Relaxed structures: Immm LiC(101) on Fd-3m Si(100)

4 cells of LiC(101) on 4 of Si(100), with [11-1] along [011]; the film is strained by +0.3% and −4.8% in the plane and +1.0% along its normal. The learned potential PET-MAD placed the film on the substrate, for up to three pairs of terminations. DFT then relaxed up to 6 Å on each side of the interface, with the rest of the substrate held and the rest of the film rigid, and the same atoms of each slab alone.

The interface (56 C, 8 H, 56 Li and 68 Si atoms), relaxed in r2SCAN+rVV10:
188
Lattice="3.8403 0 0 0 15.3612 0 0 0 57.6" pbc="T T F"
H 1.923 1.659 6.685
H 1.923 5.5 6.685
H 1.923 9.34 6.685
H 1.923 13.18 6.685
H 1.915 3.691 7.835
H 1.915 7.531 7.835
H 1.915 11.371 7.835
H 1.915 15.211 7.835
Si 1.92 2.223 8.059
Si 1.92 6.063 8.059
Si 1.92 9.904 8.059
Si 1.92 13.744 8.059
Si 3.839 1.895 9.35
Si 3.839 5.736 9.35
Si 3.839 9.576 9.35
Si 3.839 13.416 9.35
Si 0 3.818 10.706
Si 0 7.658 10.706
Si 0 11.498 10.706
Si 0 15.339 10.706
Si 1.92 0.002 12.062
Si 1.92 3.842 12.062
Si 1.92 7.683 12.062
Si 1.92 11.523 12.062
Si 1.92 1.92 13.417
Si 1.92 5.76 13.417
Si 1.92 9.601 13.417
Si 1.92 13.441 13.417
Si 0 1.92 14.775
Si 0 5.76 14.775
Si 0 9.601 14.775
Si 0 13.441 14.775
Si 0 0 16.133
Si 0 3.84 16.133
Si 0 7.681 16.133
Si 0 11.521 16.133
Si 1.92 0 17.49
Si 1.92 3.84 17.49
Si 1.92 7.681 17.49
Si 1.92 11.521 17.49
Si 1.92 1.92 18.848
Si 1.92 5.76 18.848
Si 1.92 9.601 18.848
Si 1.92 13.441 18.848
Si 0 1.92 20.206
Si 0 5.76 20.206
Si 0 9.601 20.206
Si 0 13.441 20.206
Si 0 0 21.564
Si 0 3.84 21.564
Si 0 7.681 21.564
Si 0 11.521 21.564
Si 1.92 0 22.921
Si 1.92 3.84 22.921
Si 1.92 7.681 22.921
Si 1.92 11.521 22.921
Si 1.92 1.92 24.279
Si 1.92 5.76 24.279
Si 1.92 9.601 24.279
Si 1.92 13.441 24.279
Si 0.012 1.934 25.65
Si 3.835 5.743 25.644
Si 0.009 13.409 25.628
Si 3.837 9.628 25.662
Si 0.116 15.323 26.941
Si 3.836 3.845 27.048
Si 3.774 7.683 26.976
Si 3.836 11.545 27.075
Si 2.057 0.031 28.294
Si 1.848 7.639 28.345
Si 1.916 3.771 28.427
Si 1.923 11.485 28.49
Si 2.028 1.817 29.727
Si 2.318 5.75 29.682
Si 2.325 9.505 29.705
Si 2.121 13.52 29.728
Li 0.184 7.556 30.421
Li 0.289 0.419 31.243
C 1.502 6.121 31.309
C 1.445 9.916 31.295
Li 3.282 11.203 31.385
Li 1.408 3.654 31.478
C 1.879 14.235 31.607
C 2.815 13.346 31.657
C 1.13 6.615 32.411
C 1.296 10.553 32.376
C 0.098 2.232 32.59
C 3.336 3.326 32.56
Li 3.086 5.41 32.919
Li 0.917 12.647 32.915
Li 1.979 1.456 33.078
Li 0.457 8.619 33.065
Li 1.865 10.483 34.486
Li 2.806 14.291 34.538
Li 1.011 6.583 34.603
Li 3.798 2.803 34.691
C 1.613 12.507 35.244
C 0.822 13.471 35.152
C 2.521 0.905 35.281
C 2.855 5.842 35.322
C 0.668 8.646 35.28
C 3.747 9.638 35.266
C 1.837 1.942 35.409
C 3.597 4.838 35.364
Li 0.566 0.139 36.044
Li 3.457 11.662 36.023
Li 1.6 4.005 36.071
Li 2.533 7.841 36.057
Li 2.357 1.561 37.579
Li 3.317 5.402 37.579
Li 0.437 9.242 37.579
Li 1.397 13.082 37.579
C 0.344 0.721 38.316
C 2.123 3.622 38.315
C 1.304 4.561 38.316
C 3.083 7.462 38.315
C 2.265 8.401 38.316
C 0.202 11.302 38.315
C 3.225 12.242 38.316
C 1.162 15.143 38.315
Li 0.112 2.788 39.052
Li 1.072 6.628 39.052
Li 2.032 10.469 39.052
Li 2.992 14.309 39.052
Li 0.864 0.366 40.581
Li 1.824 4.207 40.581
Li 2.784 8.047 40.581
Li 3.744 11.887 40.581
C 0.629 2.427 41.317
C 3.651 3.366 41.317
C 1.589 6.267 41.317
C 0.771 7.206 41.317
C 2.549 10.107 41.317
C 1.731 11.047 41.317
C 3.509 13.948 41.317
C 2.691 14.887 41.317
Li 2.458 1.593 42.053
Li 3.418 5.433 42.053
Li 0.538 9.274 42.053
Li 1.498 13.114 42.053
Li 0.33 3.011 43.582
Li 1.29 6.852 43.582
Li 2.25 10.692 43.582
Li 3.21 14.532 43.582
C 2.975 1.232 44.318
C 2.157 2.171 44.318
C 0.095 5.072 44.318
C 3.117 6.011 44.318
C 1.055 8.912 44.318
C 0.237 9.852 44.318
C 2.015 12.753 44.318
C 1.197 13.692 44.318
Li 0.965 0.398 45.055
Li 1.925 4.238 45.055
Li 2.885 8.079 45.055
Li 0.004 11.919 45.055
Li 2.705 1.816 46.563
Li 3.665 5.656 46.563
Li 0.785 9.497 46.563
Li 1.745 13.337 46.563
C 1.464 0.005 47.292
C 0.727 1.01 47.312
C 2.424 3.846 47.292
C 1.688 4.851 47.312
C 3.384 7.686 47.292
C 2.648 8.691 47.312
C 0.503 11.526 47.292
C 3.608 12.531 47.312
Li 0.449 3.044 48.062
Li 1.409 6.884 48.062
Li 2.369 10.725 48.062
Li 3.329 14.565 48.062
Li 1.229 0.629 49.562
Li 2.189 4.469 49.562
Li 3.149 8.309 49.562
Li 0.269 12.149 49.562
C 0.973 2.681 50.315
C 0.232 3.684 50.319
C 1.933 6.521 50.315
C 1.192 7.524 50.319
C 2.893 10.361 50.315
C 2.152 11.365 50.319
C 0.013 14.202 50.315
C 3.112 15.205 50.319
Li 2.873 1.906 50.9
Li 3.833 5.747 50.9
Li 0.953 9.587 50.9
Li 1.913 13.427 50.9

The strained slab of Immm LiC(101) alone (56 C and 56 Li atoms), relaxed in r2SCAN+rVV10:
112
Lattice="3.8403 0 0 0 15.3612 0 0 0 33.6" pbc="T T F"
Li 0.56 0.104 7.199
Li 1.52 3.945 7.199
Li 2.48 7.785 7.199
Li 3.441 11.625 7.199
C 0.309 2.16 7.762
C 3.409 3.166 7.778
C 1.269 6 7.762
C 0.529 7.006 7.778
C 2.229 9.841 7.762
C 1.489 10.846 7.778
C 3.189 13.681 7.762
C 2.449 14.687 7.778
Li 2.181 1.37 8.533
Li 3.141 5.21 8.533
Li 0.261 9.05 8.533
Li 1.221 12.89 8.533
Li 0.081 2.793 10.046
Li 1.041 6.633 10.046
Li 2.001 10.474 10.046
Li 2.961 14.314 10.046
C 2.68 0.98 10.788
C 1.94 1.986 10.802
C 3.64 4.821 10.788
C 2.9 5.827 10.802
C 0.76 8.661 10.788
C 0.02 9.667 10.802
C 1.72 12.501 10.788
C 0.98 13.507 10.802
Li 0.697 0.172 11.542
Li 1.657 4.012 11.542
Li 2.617 7.852 11.542
Li 3.577 11.693 11.542
Li 2.451 1.593 13.058
Li 3.411 5.433 13.058
Li 0.531 9.273 13.058
Li 1.491 13.114 13.058
C 0.438 0.752 13.795
C 2.216 3.653 13.794
C 1.398 4.593 13.795
C 3.176 7.494 13.794
C 2.358 8.433 13.795
C 0.296 11.334 13.794
C 3.318 12.273 13.795
C 1.256 15.174 13.794
Li 0.205 2.82 14.531
Li 1.165 6.66 14.531
Li 2.126 10.5 14.531
Li 3.086 14.34 14.531
Li 0.957 0.398 16.059
Li 1.917 4.238 16.059
Li 2.878 8.078 16.059
Li 3.838 11.919 16.059
C 0.722 2.458 16.796
C 3.745 3.397 16.796
C 1.683 6.298 16.796
C 0.865 7.238 16.796
C 2.643 10.139 16.796
C 1.825 11.078 16.796
C 3.603 13.979 16.796
C 2.785 14.918 16.796
Li 2.552 1.625 17.532
Li 3.512 5.465 17.532
Li 0.632 9.305 17.532
Li 1.592 13.145 17.532
Li 0.424 3.043 19.061
Li 1.384 6.883 19.061
Li 2.344 10.724 19.061
Li 3.304 14.564 19.061
C 3.069 1.263 19.797
C 2.251 2.203 19.797
C 0.189 5.104 19.797
C 3.211 6.043 19.797
C 1.149 8.944 19.797
C 0.331 9.883 19.797
C 2.109 12.784 19.797
C 1.291 13.723 19.797
Li 1.058 0.43 20.534
Li 2.018 4.27 20.534
Li 2.978 8.11 20.534
Li 0.098 11.95 20.534
Li 2.799 1.848 22.042
Li 3.759 5.688 22.042
Li 0.879 9.528 22.042
Li 1.839 13.368 22.042
C 1.557 0.037 22.771
C 0.821 1.042 22.791
C 2.517 3.877 22.771
C 1.781 4.882 22.791
C 3.478 7.718 22.771
C 2.741 8.723 22.791
C 0.597 11.558 22.771
C 3.701 12.563 22.791
Li 0.543 3.076 23.541
Li 1.503 6.916 23.541
Li 2.463 10.756 23.541
Li 3.423 14.597 23.541
Li 1.323 0.66 25.041
Li 2.283 4.5 25.041
Li 3.243 8.341 25.041
Li 0.363 12.181 25.041
C 1.067 2.712 25.793
C 0.326 3.716 25.798
C 2.027 6.553 25.793
C 1.286 7.556 25.798
C 2.987 10.393 25.793
C 2.246 11.396 25.798
C 0.107 14.233 25.793
C 3.206 15.236 25.798
Li 2.967 1.938 26.379
Li 0.086 5.778 26.379
Li 1.047 9.618 26.379
Li 2.007 13.459 26.379
